Relaxed surfaces of TbGa3 (P63/mmc)

Miller indices refer to the conventional cell with roughly a = 6.3 Å, c = 4.5 Å. A slab's termination, or an adsorbate's site, needn't be the most stable one. Unless it was free, the lattice is the bulk crystal's, which may come from another functional.

A (0001) slab (18 Ga and 6 Tb atoms), relaxed in r2SCAN:
24
Lattice="6.285 0 0 -3.1425 5.443 0 0 0 26.5752" pbc="T T F"
Ga 1.412 0.815 7.652
Ga 4.873 0.815 7.652
Ga 3.143 3.812 7.652
Tb 0 3.629 7.887
Ga 0 1.55 9.946
Ga -1.8 4.668 9.946
Ga 1.8 4.668 9.946
Tb 3.143 1.814 9.989
Tb 0 3.629 12.142
Ga 1.38 0.797 12.189
Ga 4.905 0.797 12.189
Ga 3.143 3.85 12.189
Ga 0 1.593 14.387
Tb 3.143 1.814 14.433
Ga -1.763 4.646 14.387
Ga 1.763 4.646 14.387
Ga 1.342 0.775 16.63
Ga 4.943 0.775 16.63
Tb 0 3.629 16.587
Ga 3.143 3.893 16.63
Tb 3.143 1.814 18.688
Ga 0 1.631 18.923
Ga -1.73 4.628 18.923
Ga 1.73 4.628 18.923

A (10-10) slab (18 Ga and 6 Tb atoms), relaxed in r2SCAN:
24
Lattice="4.4781 0 0 0 6.285 0 0 0 29.8947" pbc="T T F"
Ga 3.359 3.143 7.799
Tb 3.359 0 7.933
Ga 1.12 1.805 8.591
Ga 1.12 4.481 8.591
Ga 3.359 1.774 10.291
Ga 3.359 4.511 10.291
Ga 1.12 3.143 11.026
Tb 1.12 0 11.347
Tb 3.359 3.143 13.092
Ga 3.359 0 13.356
Ga 1.12 1.386 14.163
Ga 1.12 4.899 14.163
Ga 3.359 1.386 15.732
Ga 3.359 4.899 15.732
Ga 1.12 0 16.538
Tb 1.12 3.143 16.803
Tb 3.359 0 18.547
Ga 3.359 3.143 18.869
Ga 1.12 1.774 19.604
Ga 1.12 4.511 19.604
Ga 3.359 1.805 21.304
Ga 3.359 4.481 21.304
Tb 1.12 0 21.962
Ga 1.12 3.143 22.096

A (10-11) slab (18 Ga and 6 Tb atoms), relaxed in r2SCAN:
24
Lattice="6.285 0 0 3.1425 7.0484 0 0 0 25.0274" pbc="T T F"
Ga 4.861 4.018 7.899
Ga 7.709 4.018 7.899
Ga 6.285 6.116 8.622
Ga 6.285 2.118 8.923
Tb 3.143 6.215 8.929
Tb 3.143 1.958 9.369
Ga 4.88 4.198 10.516
Ga 7.69 4.198 10.516
Ga 4.98 6.863 11.165
Ga 7.59 6.863 11.165
Tb 6.285 1.997 12.115
Ga 3.143 2.146 12.347
Ga 6.285 5.031 12.68
Tb 3.143 5.18 12.912
Ga 1.837 0.314 13.862
Ga 4.448 0.314 13.862
Ga 1.738 2.979 14.512
Ga 4.547 2.979 14.512
Tb 6.285 5.219 15.658
Tb 6.285 0.962 16.098
Ga 3.143 5.059 16.104
Ga 3.143 1.062 16.405
Ga 1.719 3.159 17.128
Ga 4.566 3.159 17.128

A (20-21) slab (30 Ga and 10 Tb atoms), relaxed in r2SCAN:
40
Lattice="6.285 0 0 3.1425 10.4804 0 0 0 25.4757" pbc="T T F"
Ga 6.285 0.41 7.573
Ga 4.834 5.196 7.923
Ga 7.736 5.196 7.923
Tb 3.143 0.094 8.049
Ga 1.374 2.584 8.11
Ga 4.911 2.584 8.11
Ga 6.285 7.477 8.153
Tb 3.143 7.742 8.343
Ga 6.285 3.935 10.072
Tb 3.143 3.865 10.307
Ga 4.937 9.054 10.291
Ga 7.633 9.054 10.291
Ga 4.919 6.302 10.423
Ga 7.651 6.302 10.423
Tb 6.285 0.996 10.719
Ga 3.143 0.925 10.845
Ga 6.285 7.718 12.286
Tb 3.143 7.653 12.5
Ga 1.776 2.4 12.682
Ga 4.509 2.4 12.682
Ga 4.918 10.08 12.793
Ga 7.652 10.08 12.793
Tb 6.285 4.827 12.976
Ga 3.143 4.763 13.189
Ga 3.143 1.075 14.631
Tb 6.285 1.004 14.757
Ga 4.509 6.178 15.053
Ga 8.061 6.178 15.053
Ga 1.794 3.427 15.185
Ga 4.491 3.427 15.185
Tb 6.285 8.615 15.168
Ga 3.143 8.545 15.404
Tb 6.285 4.739 17.133
Ga 3.143 5.003 17.323
Tb 3.143 1.906 17.427
Ga 4.517 9.897 17.365
Ga 8.053 9.897 17.365
Ga 4.594 7.285 17.553
Ga 7.976 7.285 17.553
Ga 6.285 1.59 17.902
